Relaxed point defects in Ba5Hf3C2O10 (Pmma)

Each is one defect in a periodic cell, named by the atoms that it adds and removes. Nearby atoms may have rearranged, and its site needn't be the most stable one. Unless it was free, the lattice is the bulk crystal's, which may come from another functional.

Hf in place of one O atom (Ba30C12Hf19O59, charge +3, atomic moments summing to 0.4 μB), relaxed in r2SCAN:
120
Lattice="8.3593 -4.1807 0 -8.3593 -8.3614 0 0 0 -19.4297" pbc="T T T"
O -4.203 -8.355 -19.413
O 4.215 -4.172 -19.413
Ba -4.179 -10.437 -17.483
Ba 0.01 -10.363 -17.464
Ba 0.025 -6.269 -17.454
Ba 4.181 -6.295 -17.502
Ba -4.151 -6.242 -17.471
Ba 0.013 -2.159 -17.487
O -2.155 -8.415 -17.387
O 2.122 -8.387 -17.427
O -2.069 -4.137 -17.445
O 2.148 -4.112 -17.371
O 6.425 -4.168 -17.308
O -6.444 -8.357 -17.233
O 0.037 -8.257 -15.357
Hf 2.181 -8.313 -15.354
O -2.103 -6.272 -15.412
O 2.187 -6.239 -15.393
O 0.051 -4.28 -15.37
Hf -2.072 -4.191 -15.378
O -4.121 -4.13 -15.406
Hf -6.194 -8.34 -15.268
Hf -2.03 -8.339 -15.306
Hf 2.12 -4.197 -15.311
Hf 6.163 -4.177 -15.309
O 4.235 -4.126 -15.308
O -1.837 -2.024 -15.252
O -1.871 -10.506 -15.218
O 2.075 -10.451 -15.189
O -4.231 -8.404 -15.113
O 2.018 -2.052 -15.146
O -7.506 -8.296 -13.55
Ba 0.014 -6.25 -13.363
O -2.041 -8.273 -13.291
O 2.23 -8.198 -13.315
O -2.082 -4.265 -13.341
Ba -3.961 -10.457 -13.205
Ba 4.186 -6.351 -13.216
Ba -3.973 -6.125 -13.22
O 2.133 -4.28 -13.191
Ba 0.034 -2.683 -13.243
Ba 0.214 -9.693 -13.085
O 6.202 -4.184 -13.133
Hf 7.857 -4.12 -12.047
C -0.184 -1.429 -10.508
C -0.182 -11.084 -10.405
C 0.034 -6.268 -10.413
C -4.183 -6.254 -10.311
C 4.076 -6.247 -10.298
Ba 2.068 -4.159 -10.314
C 4.111 -2.078 -10.344
C -0.061 -2.297 -9.55
C -0.014 -10.342 -9.35
C -0.065 -6.343 -9.163
Ba -2.126 -8.417 -9.138
Ba 2.061 -8.38 -9.062
C -4.279 -6.35 -9.063
C 4.173 -6.346 -9.051
Ba -2.087 -4.218 -9.105
C 4.122 -2.106 -9.087
Ba -6.386 -8.411 -9.035
Ba 6.154 -4.216 -8.882
O -2.1 -8.385 -6.364
O 2.076 -8.351 -6.352
O -2.049 -4.196 -6.369
O -6.334 -8.409 -6.324
O 6.303 -4.177 -6.314
Ba -0.008 -10.443 -6.189
Ba 0.043 -6.241 -6.171
O 2.089 -4.181 -6.227
Ba 0.061 -2.197 -6.219
Ba -4.186 -6.29 -6.133
Ba 4.121 -6.251 -6.123
Ba 4.124 -2.135 -6.133
Hf -6.291 -8.373 -4.263
Hf -2.094 -8.373 -4.29
Hf 2.08 -8.372 -4.267
Hf -2.085 -4.186 -4.282
Hf 6.287 -4.195 -4.256
O -2.083 -10.459 -4.229
O -4.191 -8.369 -4.243
O -0.007 -8.372 -4.246
O -6.274 -6.28 -4.239
O -2.089 -6.28 -4.243
O 2.085 -6.288 -4.18
O -4.181 -4.189 -4.248
O -0.002 -4.186 -4.2
Hf 2.092 -4.19 -4.223
O 4.195 -4.191 -4.195
O -2.082 -2.101 -4.246
O 2.082 -2.09 -4.177
O 0.001 -0.006 -4.197
Ba -0.01 -10.441 -2.152
O 2.077 -8.388 -2.15
O -2.087 -4.185 -2.162
Ba 0.002 -2.103 -2.151
Ba -4.166 -10.453 -2.142
O -2.117 -8.367 -2.141
O -6.26 -8.349 -2.112
Ba -4.173 -6.275 -2.15
Ba -0.008 -6.281 -2.147
Ba 4.188 -6.276 -2.136
O 2.126 -4.171 -2.095
O 6.282 -4.183 -2.12
Hf -6.287 -8.35 -0.096
Hf -2.101 -8.36 -0.077
Hf 2.097 -8.367 -0.091
O -4.171 -4.185 -0.076
Hf -2.079 -4.182 -0.104
Hf 2.113 -4.177 -0.059
Hf 6.298 -4.179 -0.081
O -2.092 -10.454 -0.03
O -8.349 -8.357 -0.046
O -0.007 -8.363 -0.037
O -6.265 -6.277 -0.013
O -2.088 -6.273 -0.034
O 2.111 -6.27 -0.019
O 0.021 -4.177 -0.049
O -2.078 -2.084 -0.044
O 2.113 -2.072 -0.002

Hf in place of one O atom (Ba30C12Hf19O59, charge +1, atomic moments summing to 1.5 μB), loosely relaxed in r2SCAN:
120
Lattice="8.3593 -4.1807 0 -8.3593 -8.3614 0 0 0 -19.4297" pbc="T T T"
O -6.27 -6.28 -19.414
O 2.09 -6.272 -19.396
O 2.092 -2.082 -19.414
Ba -0.034 -10.415 -17.395
O -2.126 -8.365 -17.389
Ba 0.012 -6.274 -17.366
Ba 4.168 -6.269 -17.366
Ba -4.149 -6.237 -17.392
O -2.09 -4.181 -17.398
O 6.307 -4.179 -17.389
Ba -0.03 -2.125 -17.392
Ba 4.215 -2.128 -17.395
O -6.269 -8.362 -17.33
O 2.095 -8.409 -17.331
O 2.086 -4.134 -17.331
Hf -6.269 -8.362 -15.376
O -2.09 -10.452 -15.338
Hf -2.092 -8.359 -15.266
O 0.005 -8.373 -15.303
O -2.091 -6.273 -15.33
O 2.09 -6.271 -15.255
O -4.185 -4.195 -15.284
Hf -2.09 -4.181 -15.282
O 0.006 -4.168 -15.284
O 4.175 -4.17 -15.303
Hf 6.272 -4.184 -15.266
O -2.088 -2.089 -15.33
O -8.326 -8.363 -15.176
O -4.212 -8.36 -15.176
Hf 2.091 -8.372 -15.2
Hf 2.089 -4.171 -15.2
O -6.27 -6.312 -15.108
O 2.091 -2.05 -15.108
Ba -4.043 -10.508 -13.275
Ba -0.136 -10.396 -13.274
O -2.033 -8.375 -13.253
Ba -0.039 -6.276 -13.312
Ba 4.219 -6.266 -13.312
Ba -4.011 -6.216 -13.258
O -2.09 -4.181 -13.261
O 6.213 -4.168 -13.253
Ba -0.168 -2.146 -13.258
O 2.083 -8.314 -13.129
O 2.096 -4.227 -13.13
Hf -6.268 -8.361 -11.231
C 0.566 -11.065 -10.38
C -4.744 -9.839 -10.38
Ba 2.09 -8.466 -10.44
C -4.744 -6.882 -10.359
C 0.087 -6.277 -10.376
C 4.094 -6.264 -10.376
Ba 2.09 -4.077 -10.441
C 0.567 -1.479 -10.359
C -0.032 -10.38 -9.472
C 4.212 -2.163 -9.471
C -4.167 -6.224 -9.42
C -0.013 -2.139 -9.423
Ba -2.157 -8.374 -9.223
Ba 6.337 -4.17 -9.223
C -0.086 -6.285 -9.133
C 4.266 -6.262 -9.133
Ba -2.089 -4.182 -9.035
Ba -6.269 -8.362 -8.499
O -2.124 -8.4 -6.372
O -2.089 -4.182 -6.352
O 6.305 -4.145 -6.372
Ba -0.002 -10.335 -6.169
O -6.268 -8.363 -6.19
O 2.098 -8.385 -6.202
Ba 0.103 -6.277 -6.19
Ba 4.078 -6.267 -6.19
Ba -4.185 -6.167 -6.156
O 2.083 -4.158 -6.202
Ba 0.007 -2.196 -6.156
Ba 4.183 -2.209 -6.169
O -2.089 -10.453 -4.257
Hf -2.116 -8.351 -4.267
O -2.102 -6.269 -4.268
Hf 6.297 -4.193 -4.267
O -2.076 -2.095 -4.268
Hf -6.269 -8.362 -4.151
O -4.183 -8.359 -4.203
O -0.02 -8.365 -4.216
Hf 2.085 -8.363 -4.191
O -4.171 -4.187 -4.194
Hf -2.089 -4.182 -4.236
O -0.007 -4.176 -4.194
Hf 2.096 -4.181 -4.19
O 4.201 -4.18 -4.216
O 0.005 -0.005 -4.203
O -6.271 -6.275 -4.15
O 2.091 -6.272 -4.139
O 2.093 -2.088 -4.15
Ba -0.021 -10.432 -2.098
O -6.269 -8.362 -2.077
O -2.096 -8.36 -2.138
O 2.076 -8.365 -2.07
Ba -4.172 -6.256 -2.09
Ba 0.002 -6.276 -2.09
Ba 4.178 -6.267 -2.09
O -2.089 -4.181 -2.135
O 2.105 -4.179 -2.07
O 6.277 -4.184 -2.138
Ba -0.006 -2.107 -2.09
Ba 4.202 -2.111 -2.098
O -2.089 -10.452 -0.046
O -8.35 -8.364 -0.019
Hf -6.269 -8.362 -0.044
O -4.188 -8.36 -0.019
Hf -2.099 -8.355 -0.037
O -0.008 -8.363 -0.005
Hf 2.088 -8.365 0
O -2.097 -6.27 -0.048
O -4.179 -4.184 -0.019
Hf -2.089 -4.181 -0.036
O 0.001 -4.179 -0.019
Hf 2.092 -4.178 0
O 4.188 -4.181 -0.005
Hf 6.28 -4.188 -0.037
O -2.081 -2.093 -0.048

Hf in place of one O atom (Ba30C12Hf19O59, charge +5, atomic moments summing to 0.5 μB), loosely relaxed in r2SCAN:
120
Lattice="8.3593 -4.1807 0 -8.3593 -8.3614 0 0 0 -19.4297" pbc="T T T"
O -6.269 -6.288 -19.374
O 2.087 -6.273 -19.355
Ba -0.048 -10.424 -17.492
Ba -0.036 -6.314 -17.464
Ba 4.209 -6.304 -17.465
Ba -4.135 -6.241 -17.492
Ba -0.062 -2.124 -17.494
Ba 4.25 -2.136 -17.493
O -2.114 -8.383 -17.411
O -2.097 -4.213 -17.415
O 6.3 -4.205 -17.409
O -6.265 -8.484 -17.319
O 2.086 -8.361 -17.313
O 2.092 -4.034 -17.265
Hf -6.268 -8.203 -15.367
Hf -2.094 -4.206 -15.351
O -1.981 -10.501 -15.339
Hf -2.107 -8.408 -15.337
O -0.004 -8.375 -15.288
O -2.143 -6.312 -15.337
O 6.209 -6.305 -15.333
O -4.197 -4.215 -15.279
Hf 6.29 -4.227 -15.331
O 0.029 -4.115 -15.277
O 4.161 -4.104 -15.284
O -4.262 -8.608 -15.237
Hf 2.086 -8.377 -15.243
O -6.277 -6.294 -15.225
Hf 2.092 -4.357 -15.245
O 0.095 -0.246 -15.238
O 2.092 -6.292 -15.12
Ba -3.912 -10.57 -13.263
Ba -0.162 -10.379 -13.324
O -2.067 -8.396 -13.29
Ba -0.173 -6.354 -13.333
Ba 4.312 -6.344 -13.335
Ba -3.971 -6.2 -13.306
O -2.117 -4.223 -13.286
O 6.281 -4.196 -13.292
O 2.097 -3.758 -13.274
O -6.268 -8.544 -13.217
Ba -0.283 -2.198 -13.247
O 2.081 -8.448 -13.124
Hf -6.264 -8.419 -11.343
C 0.582 -11.117 -10.455
Ba 2.099 -8.404 -10.464
Ba 2.082 -4.122 -10.51
C -4.754 -9.84 -10.39
C -4.754 -6.938 -10.443
C 0.094 -6.255 -10.415
C 4.095 -6.228 -10.413
C 0.586 -1.475 -10.376
C -0.027 -10.454 -9.568
C -4.164 -6.289 -9.533
C -0.02 -2.12 -9.475
C 4.217 -2.124 -9.493
C -0.074 -6.275 -9.17
C 4.257 -6.28 -9.169
Ba -2.064 -8.371 -9.037
Ba 6.258 -4.2 -9.029
Ba -2.097 -4.198 -8.949
Ba -6.265 -8.346 -8.4
O -2.132 -8.401 -6.42
O -2.094 -4.201 -6.38
O 6.321 -4.172 -6.416
O -6.276 -8.376 -6.167
O 2.1 -8.43 -6.217
Ba 0.119 -6.281 -6.177
Ba 4.062 -6.287 -6.175
O 2.084 -4.143 -6.215
Ba 0.002 -10.361 -6.094
Ba -4.197 -6.178 -6.09
Ba 0.022 -2.217 -6.099
Ba 4.176 -2.214 -6.104
O -2.088 -10.468 -4.284
Hf -2.113 -8.363 -4.271
O -2.102 -6.285 -4.293
Hf 6.293 -4.211 -4.269
O -2.077 -2.11 -4.295
O -4.185 -8.373 -4.223
O -0.02 -8.379 -4.232
Hf 2.084 -8.374 -4.198
O 2.091 -6.286 -4.166
O -4.171 -4.204 -4.204
Hf -2.089 -4.196 -4.247
O -0.006 -4.19 -4.205
Hf 2.096 -4.199 -4.199
O 4.2 -4.193 -4.23
O 0.005 -0.019 -4.215
Hf -6.269 -8.376 -4.106
O -6.275 -6.291 -4.142
O 2.096 -2.099 -4.136
O -2.099 -8.375 -2.167
O -2.087 -4.197 -2.156
O 6.275 -4.204 -2.163
Ba -0.017 -10.447 -2.102
O -6.268 -8.36 -2.069
O 2.077 -8.366 -2.071
Ba -4.182 -6.268 -2.097
Ba 0.005 -6.29 -2.12
Ba 4.176 -6.281 -2.118
O 2.101 -4.209 -2.068
Ba -0.001 -2.121 -2.1
Ba 4.197 -2.126 -2.108
O -2.095 -10.468 -0.058
Hf -2.106 -8.369 -0.093
O -2.091 -6.286 -0.057
Hf -2.084 -4.2 -0.09
Hf 6.28 -4.205 -0.086
O -2.083 -2.112 -0.052
Hf -6.269 -8.384 -0.036
O -4.185 -8.368 -0.027
O -0.01 -8.375 -0.015
Hf 2.086 -8.369 -0.02
O -4.179 -4.195 -0.024
O 0.003 -4.204 -0.018
Hf 2.093 -4.185 -0.029
O 4.186 -4.208 -0.01
O 2.092 -2.102 -0.017
O 0.006 -0.01 -0.026

Hf in place of one O atom (Ba30C12Hf19O59, charge -1, atomic moments summing to 0.6 μB), loosely relaxed in r2SCAN:
120
Lattice="8.3593 -4.1807 0 -8.3593 -8.3614 0 0 0 -19.4297" pbc="T T T"
O -4.195 -8.371 -19.422
O -0.012 -8.374 -19.41
Hf 2.081 -8.375 -19.425
O -6.274 -6.29 -19.406
O 2.081 -6.284 -19.404
O 2.084 -2.096 -19.407
O -0.001 -0.011 -19.425
Ba -0.036 -10.45 -17.371
Ba -4.181 -6.268 -17.36
Ba -0.012 -6.287 -17.362
Ba 4.155 -6.284 -17.362
O -2.103 -4.212 -17.376
O 6.269 -4.183 -17.378
Ba -0.03 -2.125 -17.373
Ba 4.179 -2.131 -17.374
O -6.271 -8.371 -17.313
O -2.135 -8.371 -17.335
O 2.07 -8.413 -17.324
O 2.069 -4.177 -17.341
O -2.115 -10.465 -15.306
Hf -6.295 -8.393 -15.292
O -0.027 -8.375 -15.254
O 4.148 -8.39 -15.276
O -2.122 -6.297 -15.275
O 2.062 -6.295 -15.268
O 6.24 -6.291 -15.336
Hf -2.119 -4.2 -15.261
O -0.02 -4.201 -15.291
O 4.149 -4.201 -15.305
Hf 6.249 -4.209 -15.263
O -4.223 -8.388 -15.17
Hf -2.126 -8.375 -15.219
Hf 2.067 -8.385 -15.204
O -6.307 -6.316 -15.16
Hf 2.061 -4.194 -15.213
O 2.069 -2.098 -15.201
O -0.006 -0.027 -15.244
Ba -0.12 -10.452 -13.309
Ba -0.031 -6.254 -13.313
Ba 4.199 -6.278 -13.294
Ba 4.218 -2.207 -13.294
Ba -4.118 -6.215 -13.205
O -2.103 -4.177 -13.248
O 6.206 -4.211 -13.249
Ba -0.192 -2.172 -13.212
O -2.08 -8.391 -13.139
O 2.085 -8.337 -13.134
O 2.072 -4.252 -13.15
Hf -6.511 -8.614 -11.371
C 0.554 -11.136 -10.543
C -4.844 -9.878 -10.503
Ba 2.119 -8.464 -10.455
C 0.064 -6.337 -10.404
C 4.119 -6.238 -10.377
Ba -2.188 -8.349 -10.332
Ba 2.074 -4.037 -10.306
C -4.084 -6.164 -10.188
C 0.514 -1.537 -10.219
C -0.062 -10.274 -9.796
C -4.1 -10.442 -9.595
Ba 6.424 -4.116 -9.297
C -0.003 -6.23 -9.156
C -0.043 -2.191 -9.241
C 4.28 -6.19 -9.133
Ba -2.049 -4.152 -9.06
C -4.054 -6.156 -8.918
Ba -6.061 -8.16 -8.714
O -2.054 -4.182 -6.309
O 6.303 -4.08 -6.35
Ba 4.237 -2.128 -6.252
Ba -0.023 -10.288 -6.22
O -6.239 -8.38 -6.23
O -2.059 -8.423 -6.21
O 2.046 -8.355 -6.194
Ba 0.054 -6.301 -6.218
Ba 4.092 -6.266 -6.199
O 2.099 -4.2 -6.212
Ba 0.057 -2.158 -6.224
Ba -4.126 -6.239 -6.089
Hf 6.299 -4.179 -4.279
O -2.073 -10.46 -4.167
O -8.347 -8.362 -4.204
Hf -6.265 -8.361 -4.196
Hf -2.093 -8.362 -4.208
Hf 2.093 -8.364 -4.189
O -2.071 -6.263 -4.172
O -4.164 -4.169 -4.177
Hf -2.07 -4.169 -4.24
O 0.007 -4.169 -4.168
Hf 2.107 -4.177 -4.213
O 4.207 -4.175 -4.215
O -2.073 -2.083 -4.241
O 2.104 -2.088 -4.157
O -4.177 -8.369 -4.146
O 0.001 -8.378 -4.136
O -6.269 -6.277 -4.143
O 2.095 -6.273 -4.123
Ba -0.009 -10.456 -2.094
O -6.282 -8.372 -2.07
O -2.1 -8.369 -2.068
O 2.089 -8.38 -2.055
Ba -4.177 -6.265 -2.085
Ba 0.003 -6.274 -2.092
Ba 4.183 -6.269 -2.103
O -2.091 -4.163 -2.105
O 2.109 -4.179 -2.069
O 6.28 -4.202 -2.115
Ba 0.003 -2.098 -2.097
Ba 4.19 -2.11 -2.108
O -2.099 -10.462 -0.008
Hf -6.278 -8.374 -0.025
Hf -2.102 -8.37 -0.006
O -2.104 -6.281 -0.017
O -4.188 -4.194 0.002
Hf -2.097 -4.19 -0.02
O -0.007 -4.192 -0.013
Hf 2.083 -4.189 -0.005
O 4.177 -4.193 -0.001
Hf 6.268 -4.195 -0.028
O -2.094 -2.102 -0.009

C in place of one Ba atom (Ba29C13Hf18O60, charge +2), loosely relaxed in r2SCAN:
120
Lattice="8.3593 -4.1807 0 -8.3593 -8.3614 0 0 0 -19.4297" pbc="T T T"
O -2.047 -10.433 -19.407
O -8.31 -8.363 -19.407
Hf -6.217 -8.367 -19.425
O -4.132 -8.367 -19.409
O 0.023 -8.363 -19.387
Hf 2.115 -8.352 -19.409
O -6.229 -6.27 -19.371
O 2.112 -6.266 -19.374
O -4.147 -4.174 -19.393
Hf -2.058 -4.2 -19.402
O 0.029 -4.179 -19.395
Hf 2.12 -4.178 -19.411
O 4.216 -4.184 -19.403
O 2.132 -2.088 -19.378
O -2.046 -2.1 -19.344
Ba 0.113 -10.493 -17.398
Ba 4.182 -6.275 -17.357
Ba -4.222 -6.217 -17.39
Ba 0.115 -6.231 -17.376
O 6.33 -4.098 -17.361
Ba 4.151 -2.152 -17.398
Ba 0.075 -2.092 -17.362
O -6.165 -8.357 -17.285
O 2.126 -8.355 -17.295
O -2.077 -8.205 -17.307
O -2.043 -4.404 -17.28
O 2.123 -4.17 -17.296
Hf -2.004 -8.48 -15.396
O -2.075 -2.082 -15.416
O -8.289 -8.374 -15.26
O 0.025 -8.439 -15.293
O 4.228 -4.16 -15.275
Hf 6.286 -4.199 -15.289
O 0.035 -4.097 -15.252
O -2.064 -10.417 -15.241
Hf -6.215 -8.363 -15.193
Hf 2.088 -8.323 -15.178
O -6.231 -6.277 -15.21
O 2.241 -6.272 -15.23
O -4.107 -4.329 -15.25
Hf 2.084 -4.209 -15.156
Hf -2.028 -4.038 -15.154
O 2.223 -2.064 -15.212
O -4.012 -8.217 -15.072
O -1.614 -6.479 -14.183
Ba 0.03 -10.582 -13.319
Ba 4.266 -6.208 -13.251
O 6.325 -4.192 -13.28
Ba 4.23 -2.177 -13.293
Ba -0.062 -2.067 -13.261
Ba -4.291 -6.135 -13.224
O -2.191 -3.828 -13.212
O 2.184 -8.474 -13.102
O -6.245 -8.312 -13.057
C -1.394 -7.084 -13.068
O 2.257 -4.015 -13.101
O -1.74 -8.314 -12.967
C -0.855 -6.483 -11.869
C -0.461 -6.21 -10.722
Ba 1.882 -8.255 -10.62
Ba 1.921 -4.211 -10.632
Ba -6.3 -8.354 -10.355
C -0.014 -10.445 -10.345
C 3.913 -6.239 -10.294
C -4.448 -6.114 -10.278
C 4.017 -2.177 -10.327
C 0.006 -2.067 -10.308
C -4.109 -10.368 -9.106
C -0.101 -10.394 -9.094
C -4.112 -6.297 -9.084
C 4.17 -6.281 -9.067
C -0.117 -2.133 -9.061
Ba -2.202 -4.146 -8.997
Ba -2.133 -8.353 -8.909
Ba 6.216 -4.174 -8.94
O -2.025 -8.31 -6.352
O -2.049 -4.232 -6.356
O 6.272 -4.173 -6.333
O -6.246 -8.362 -6.166
O 2.072 -8.312 -6.159
O 2.09 -4.217 -6.155
Ba 0.137 -10.458 -6.113
Ba -4.273 -6.261 -6.109
Ba 4.088 -6.271 -6.098
Ba 0.119 -2.093 -6.111
Ba 4.073 -2.096 -6.117
Ba 0.126 -6.25 -6.046
O -2.069 -10.446 -4.238
O -8.345 -8.36 -4.154
Hf -6.248 -8.361 -4.156
O -4.142 -8.358 -4.173
Hf -2.068 -8.359 -4.236
O -2.064 -6.269 -4.204
O -4.152 -4.177 -4.167
Hf -2.072 -4.178 -4.221
O 0.008 -4.193 -4.152
O 4.208 -4.181 -4.153
Hf 6.294 -4.18 -4.233
O -2.064 -2.093 -4.232
Hf 2.105 -8.357 -4.143
O 0.009 -8.346 -4.15
O -6.25 -6.265 -4.097
O 2.097 -6.268 -4.07
Hf 2.112 -4.178 -4.135
O 2.112 -2.091 -4.091
Ba -4.143 -10.462 -2.068
Ba 0.025 -10.464 -2.069
O -2.063 -8.375 -2.103
Ba -4.145 -6.253 -2.069
Ba 0.016 -6.253 -2.057
Ba 4.228 -6.274 -2.051
O -2.069 -4.158 -2.082
O 6.301 -4.186 -2.089
Ba 0.012 -2.093 -2.055
O -6.22 -8.354 -2.037
O 2.116 -8.362 -2.029
O 2.112 -4.175 -2.029
Hf -2.059 -8.35 -0.064
O -2.056 -6.278 -0.049
Hf 6.311 -4.178 -0.003

C in place of one Ba atom (Ba29C13Hf18O60, charge -2, atomic moments summing to 1 μB), loosely relaxed in r2SCAN:
120
Lattice="8.3593 -4.1807 0 -8.3593 -8.3614 0 0 0 -19.4297" pbc="T T T"
Hf -6.262 -8.348 -19.407
Hf 2.099 -8.347 -19.396
Hf 2.1 -4.173 -19.399
O -6.283 -8.351 -17.351
O -2.062 -8.344 -17.407
O -2.052 -4.171 -17.409
O 6.297 -4.177 -17.422
Ba -4.183 -10.433 -17.318
Ba 0.034 -10.431 -17.327
O 2.084 -8.355 -17.345
Ba -4.178 -6.253 -17.31
Ba 0.036 -6.275 -17.27
Ba 4.193 -6.278 -17.325
O 2.099 -4.178 -17.345
Ba 0.029 -2.081 -17.341
O -2.069 -10.451 -15.415
O -2.115 -6.265 -15.36
O 6.284 -6.247 -15.384
O -4.154 -4.179 -15.371
O 0.04 -8.436 -15.279
O -8.333 -8.348 -15.272
O -4.18 -8.348 -15.337
O -6.247 -6.272 -15.261
O 2.195 -6.269 -15.265
O 4.188 -4.158 -15.302
Hf 6.288 -4.156 -15.289
O 0.025 -4.088 -15.329
O 2.108 -2.075 -15.262
Hf -6.241 -8.336 -15.185
Hf -2.035 -8.33 -15.241
Hf -2.041 -4.203 -15.243
Hf 2.068 -4.206 -15.168
Hf 2.121 -8.347 -15.146
Ba 4.296 -6.263 -13.352
Ba -0.112 -2.089 -13.355
Ba -4.102 -10.481 -13.341
Ba -0.132 -10.324 -13.271
O -2.27 -8.582 -13.304
Ba -3.898 -6.267 -13.275
O 6.288 -4.157 -13.276
O -2.211 -3.991 -13.279
O 2.389 -8.54 -13.129
O -6.244 -8.382 -13.093
O 2.177 -4.044 -13.132
C -0.208 -7.129 -11.401
Ba 1.886 -4.306 -10.668
Ba 2.121 -8.425 -10.635
Ba -6.26 -8.429 -10.532
C 0.01 -2.097 -10.359
C 0.101 -10.532 -10.301
C -0.215 -6.477 -10.259
C -4.206 -6.353 -10.311
C 4.03 -6.243 -10.349
C 3.982 -2.28 -10.317
C -0.068 -10.507 -9.061
C -4.129 -10.406 -9.113
C -4.129 -6.311 -9.06
C 4.137 -6.24 -9.099
C -0.127 -2.087 -9.113
Ba -2.066 -8.388 -8.989
C -0.104 -6.009 -9.036
Ba 6.211 -4.179 -8.989
Ba -2.194 -4.126 -8.937
O -2.059 -8.344 -6.374
O 6.247 -4.175 -6.376
O -2.124 -4.147 -6.363
O -6.268 -8.364 -6.187
O 2.086 -8.342 -6.18
O 2.101 -4.142 -6.172
Ba 0.108 -10.438 -6.123
Ba -4.286 -6.26 -6.113
Ba 0.107 -6.236 -6.133
Ba 4.058 -6.247 -6.12
Ba 0.105 -2.075 -6.144
Ba 4.071 -2.076 -6.137
O -2.088 -10.436 -4.275
O -2.088 -6.253 -4.279
O 6.272 -6.253 -4.264
O -0.006 -12.527 -4.203
Hf -6.267 -8.346 -4.162
O -4.167 -8.35 -4.204
Hf -2.084 -8.345 -4.238
O -0.005 -8.344 -4.181
Hf 2.089 -8.345 -4.155
O 4.186 -8.34 -4.182
Hf -2.093 -4.161 -4.23
O -0.009 -4.162 -4.203
Hf 2.09 -4.161 -4.152
O 4.188 -4.163 -4.186
Hf 6.269 -4.165 -4.241
O 2.091 -10.437 -4.122
O 2.089 -6.253 -4.123
O 2.09 -2.073 -4.113
O 6.276 -4.163 -2.155
Ba -4.167 -10.434 -2.053
Ba 0.003 -10.434 -2.052
O -6.255 -8.347 -2.074
O -2.089 -8.346 -2.149
O 2.101 -8.345 -2.067
Ba -4.168 -6.257 -2.051
O -2.083 -4.169 -2.146
O 2.094 -4.169 -2.067
Ba 0.002 -2.078 -2.053
Ba 0.005 -6.258 -2.048
Ba 4.19 -6.26 -2.047
O 0.009 -12.529 -0.052
O -2.08 -10.438 -0.086
O -2.081 -6.259 -0.083
O -2.076 -2.079 -0.09
O -4.17 -8.35 -0.024
Hf -2.078 -8.347 -0.001
O 0.009 -8.349 -0.039
O -6.258 -6.258 -0.016
O 2.1 -6.26 -0.009
O -4.167 -4.169 -0.024
Hf -2.072 -4.172 0
O 0.013 -4.17 -0.038
O 4.192 -4.167 -0.036
Hf 6.28 -4.167 -0.02
O 2.101 -2.079 -0.012
